Relaxed crystal structures

Pa15HfN16 (Im-3m), relaxed in r2SCAN:
{"group": "Im-3m", "cell": {"a": 9.838}, "sites": [["Pa", "6b", 0, 0.5, 0.5], ["Pa", "24h", 0, 0.2491, 0.2491], ["Hf", "2a", 0, 0, 0], ["N", "8c", 0.25, 0.25, 0.25], ["N", "12d", 0.25, 0, 0.5], ["N", "12e", 0.2376, 0, 0]]}

Pa15MoN16 (Im-3m), relaxed in r2SCAN:
{"group": "Im-3m", "cell": {"a": 9.813}, "sites": [["Pa", "6b", 0, 0.5, 0.5], ["Pa", "24h", 0, 0.2484, 0.2484], ["Mo", "2a", 0, 0, 0], ["N", "8c", 0.25, 0.25, 0.25], ["N", "12d", 0.25, 0, 0.5], ["N", "12e", 0.2398, 0, 0]]}

Pa15TaN16 (Im-3m), no spin, relaxed in r2SCAN:
{"group": "Im-3m", "cell": {"a": 9.817}, "sites": [["Pa", "6b", 0, 0.5, 0.5], ["Pa", "24h", 0, 0.2486, 0.2486], ["Ta", "2a", 0, 0, 0], ["N", "8c", 0.25, 0.25, 0.25], ["N", "12d", 0.25, 0, 0.5], ["N", "12e", 0.2348, 0, 0]]}

Pa15SbN16 (Im-3m), relaxed in r2SCAN:
{"group": "Im-3m", "cell": {"a": 9.935}, "sites": [["Pa", "6b", 0, 0.5, 0.5], ["Pa", "24h", 0, 0.2473, 0.2473], ["Sb", "2a", 0, 0, 0], ["N", "8c", 0.25, 0.25, 0.25], ["N", "12d", 0.25, 0, 0.5], ["N", "12e", 0.2801, 0, 0]]}

PbPa15N16 (Im-3m), no spin, relaxed in r2SCAN:
{"group": "Im-3m", "cell": {"a": 9.927}, "sites": [["Pa", "6b", 0, 0.5, 0.5], ["Pa", "24h", 0, 0.2494, 0.2494], ["Pb", "2a", 0, 0, 0], ["N", "8c", 0.25, 0.25, 0.25], ["N", "12d", 0.25, 0, 0.5], ["N", "12e", 0.2701, 0, 0]]}

Pa15VN16 (Im-3m), no spin, relaxed in r2SCAN:
{"group": "Im-3m", "cell": {"a": 9.806}, "sites": [["Pa", "6b", 0, 0.5, 0.5], ["Pa", "24h", 0, 0.248, 0.248], ["V", "2a", 0, 0, 0], ["N", "8c", 0.25, 0.25, 0.25], ["N", "12d", 0.25, 0, 0.5], ["N", "12e", 0.2377, 0, 0]]}

Pa15SbN16 (Im-3m), relaxed in PBEsol:
{"group": "Im-3m", "cell": {"a": 9.833}, "sites": [["Pa", "6b", 0, 0.5, 0.5], ["Pa", "24h", 0, 0.2481, 0.2481], ["Sb", "2a", 0, 0, 0], ["N", "8c", 0.25, 0.25, 0.25], ["N", "12d", 0.25, 0, 0.5], ["N", "12e", 0.2719, 0, 0]]}

PrPa15N16 (Im-3m), relaxed in PBEsol:
{"group": "Im-3m", "cell": {"a": 9.831}, "sites": [["Pr", "2a", 0, 0, 0], ["Pa", "6b", 0, 0.5, 0.5], ["Pa", "24h", 0, 0.2501, 0.2501], ["N", "8c", 0.25, 0.25, 0.25], ["N", "12d", 0.25, 0, 0.5], ["N", "12e", 0.2582, 0, 0]]}

Pa15GeN16 (Im-3m), relaxed in PBEsol:
{"group": "Im-3m", "cell": {"a": 9.797}, "sites": [["Pa", "6b", 0, 0.5, 0.5], ["Pa", "24h", 0, 0.2486, 0.2486], ["Ge", "2a", 0, 0, 0], ["N", "8c", 0.25, 0.25, 0.25], ["N", "12d", 0.25, 0, 0.5], ["N", "12e", 0.2583, 0, 0]]}

PbPa15N16 (Im-3m), relaxed in PBEsol:
{"group": "Im-3m", "cell": {"a": 9.842}, "sites": [["Pb", "2a", 0, 0, 0], ["Pa", "6b", 0, 0.5, 0.5], ["Pa", "24h", 0, 0.2494, 0.2494], ["N", "8c", 0.25, 0.25, 0.25], ["N", "12d", 0.25, 0, 0.5], ["N", "12e", 0.2682, 0, 0]]}

Pa15SnN16 (Im-3m), relaxed in r2SCAN:
{"group": "Im-3m", "cell": {"a": 9.918}, "sites": [["Pa", "6b", 0, 0.5, 0.5], ["Pa", "24h", 0, 0.2486, 0.2486], ["Sn", "2a", 0, 0, 0], ["N", "8c", 0.25, 0.25, 0.25], ["N", "12d", 0.25, 0, 0.5], ["N", "12e", 0.2705, 0, 0]]}

Pa15SnN16 (Im-3m), relaxed in PBEsol:
{"group": "Im-3m", "cell": {"a": 9.83}, "sites": [["Pa", "6b", 0, 0.5, 0.5], ["Pa", "24h", 0, 0.2489, 0.2489], ["Sn", "2a", 0, 0, 0], ["N", "8c", 0.25, 0.25, 0.25], ["N", "12d", 0.25, 0, 0.5], ["N", "12e", 0.2674, 0, 0]]}

Pa15WN16 (Im-3m), relaxed in r2SCAN:
{"group": "Im-3m", "cell": {"a": 9.806}, "sites": [["Pa", "6b", 0, 0.5, 0.5], ["Pa", "24h", 0, 0.2485, 0.2485], ["W", "2a", 0, 0, 0], ["N", "8c", 0.25, 0.25, 0.25], ["N", "12d", 0.25, 0, 0.5], ["N", "12e", 0.2357, 0, 0]]}

Pa15TiN16 (Im-3m), relaxed in r2SCAN:
{"group": "Im-3m", "cell": {"a": 9.816}, "sites": [["Pa", "6b", 0, 0.5, 0.5], ["Pa", "24h", 0, 0.2482, 0.2482], ["Ti", "2a", 0, 0, 0], ["N", "8c", 0.25, 0.25, 0.25], ["N", "12d", 0.25, 0, 0.5], ["N", "12e", 0.2367, 0, 0]]}

LaPa15N16 (Im-3m), relaxed in r2SCAN:
{"group": "Im-3m", "cell": {"a": 9.919}, "sites": [["La", "2a", 0, 0, 0], ["Pa", "6b", 0, 0.5, 0.5], ["Pa", "24h", 0, 0.2502, 0.2502], ["N", "8c", 0.25, 0.25, 0.25], ["N", "12d", 0.25, 0, 0.5], ["N", "12e", 0.2602, 0, 0]]}

Pa15ZrN16 (Im-3m), relaxed in r2SCAN:
{"group": "Im-3m", "cell": {"a": 9.846}, "sites": [["Pa", "6b", 0, 0.5, 0.5], ["Pa", "24h", 0, 0.249, 0.249], ["Zr", "2a", 0, 0, 0], ["N", "8c", 0.25, 0.25, 0.25], ["N", "12d", 0.25, 0, 0.5], ["N", "12e", 0.2418, 0, 0]]}

Pa15NbN16 (Im-3m), no spin, relaxed in r2SCAN:
{"group": "Im-3m", "cell": {"a": 9.824}, "sites": [["Pa", "6b", 0, 0.5, 0.5], ["Pa", "24h", 0, 0.2485, 0.2485], ["Nb", "2a", 0, 0, 0], ["N", "8c", 0.25, 0.25, 0.25], ["N", "12d", 0.25, 0, 0.5], ["N", "12e", 0.2397, 0, 0]]}
